Relaxed crystal structures

LiMn3Pt2Sn3 (Imm2), relaxed in r2SCAN:
{"group": "Imm2", "cell": {"a": 4.381, "b": 13.096, "c": 6.2}, "sites": [["Mn", "2a", 0, 0, 0], ["Mn", "4d", 0, 0.3316, 0.0067], ["Sn", "2a", 0, 0, 0.4961], ["Sn", "4d", 0, 0.3352, 0.5063], ["Li", "2b", 0, 0.5, 0.7554], ["Pt", "4d", 0, 0.1666, 0.7537]]}

Mn4NiSn4 (P63/mmc), relaxed in r2SCAN:
{"group": "P6_3/mmc", "cell": {"a": 8.465, "c": 5.524}, "sites": [["Mn", "2a", 0, 0, 0], ["Mn", "6g", 0.5, 0, 0], ["Sn", "6h", 0.1581, 0.3162, 0.25], ["Sn", "2d", "1/3", "2/3", 0.75], ["Ni", "2c", "1/3", "2/3", 0.25]]}

Mn4Bi3Sb (P63/mmc), relaxed in r2SCAN:
{"group": "P6_3/mmc", "cell": {"a": 8.533, "c": 6.014}, "sites": [["Mn", "2a", 0, 0, 0], ["Mn", "6g", 0.5, 0, 0], ["Bi", "6h", 0.1664, 0.3328, 0.25], ["Sb", "2d", "1/3", "2/3", 0.75]]}
